Relaxed point defects in MnWO4 (P2/c)

Each is one defect in a periodic cell, named by the atoms that it adds and removes. Nearby atoms may have rearranged, and its site needn't be the most stable one. Unless it was free, the lattice is the bulk crystal's, which may come from another functional.

One W vacancy (Mn16O64W15, net moment 2 μB), relaxed in r2SCAN+U:
95
Lattice="-9.6476 -5.7718 -0.0027 19.2952 0 0.0054 -0.1955 5.7718 9.9975" pbc="T T T"
O -1.051 -0.524 0.181
O 3.83 -0.621 0.29
O 8.607 -0.598 0.321
O 13.439 -0.56 0.292
O -6.141 -3.655 0.444
O -1.242 -3.582 0.522
O 3.651 -3.593 0.52
W -4.89 -4.718 1.22
W -0.038 -4.691 1.247
Mn -2.373 -1.714 1.228
Mn 12.057 -1.748 1.222
W 4.82 -4.716 1.258
Mn 2.308 -1.726 1.252
Mn 7.137 -1.731 1.262
O 9.9 -3.921 1.433
O 6.129 -3.655 1.964
O -3.724 -3.591 1.957
O 1.165 -3.58 1.965
O 10.915 -3.475 1.971
O 5.769 -0.553 2.21
O 10.618 -0.57 2.189
O 15.394 -0.61 2.192
O 0.964 -0.595 2.318
O 3.726 0.595 2.782
O 8.554 0.602 2.76
O 13.407 0.654 2.78
O 8.38 -2.164 2.927
O -6.144 -2.137 2.99
O -1.33 -2.137 3.005
O 3.553 -2.136 3.004
O -1.351 0.595 3.182
W -4.923 -1.033 3.74
W 9.551 -1.028 3.711
W -0.147 -0.925 3.673
Mn 7.171 1.885 3.736
W 4.766 -1.056 3.75
Mn 2.305 1.771 3.779
Mn 11.929 1.939 3.75
Mn 16.842 1.873 3.769
O 6.002 -2.24 4.374
O 10.743 -2.169 4.424
O -3.744 -2.153 4.479
O 1.009 -2.106 4.522
O 10.551 0.617 4.643
O 0.902 0.63 4.748
O 5.728 0.569 4.703
O 15.382 0.617 4.689
O 8.483 -0.581 5.197
O -5.959 -0.59 5.276
O 3.713 -0.645 5.284
O -1.072 -0.621 5.482
O -1.398 2.141 5.471
O 3.465 2.12 5.487
O 8.318 2.127 5.53
O 13.141 2.167 5.521
Mn -7.427 -1.848 6.232
Mn 2.189 -1.817 6.204
W 4.662 1.012 6.233
W 9.567 1.015 6.23
W 14.341 1.048 6.243
Mn -2.504 -1.863 6.253
Mn 7.181 -1.817 6.288
W -0.204 1.003 6.261
O 10.431 -0.607 7.015
O 1.036 2.118 6.97
O 5.858 2.137 6.952
O 10.767 2.146 7.02
O 15.535 2.169 6.971
O -3.956 -0.594 7.197
O 5.646 -0.638 7.196
O 0.871 -0.593 7.286
O 8.459 0.642 7.742
O -5.994 0.61 7.791
O 3.622 0.573 7.774
O -1.191 0.597 7.852
O 3.463 3.621 7.993
O -1.298 3.687 7.985
O 13.019 3.539 8.097
O 8.267 3.554 8.125
Mn 7.015 1.779 8.668
Mn -2.559 1.931 8.743
Mn 11.839 1.878 8.703
W 4.654 4.732 8.735
W 14.256 4.717 8.736
Mn 2.186 1.894 8.754
W 9.461 4.733 8.783
W -0.143 4.875 8.823
O 10.726 0.62 9.308
O 5.873 3.608 9.47
O 10.667 3.622 9.542
O 15.466 3.635 9.48
O 1.04 3.656 9.485
O -4.006 0.618 9.709
O 0.81 0.598 9.728
O 5.636 0.582 9.682
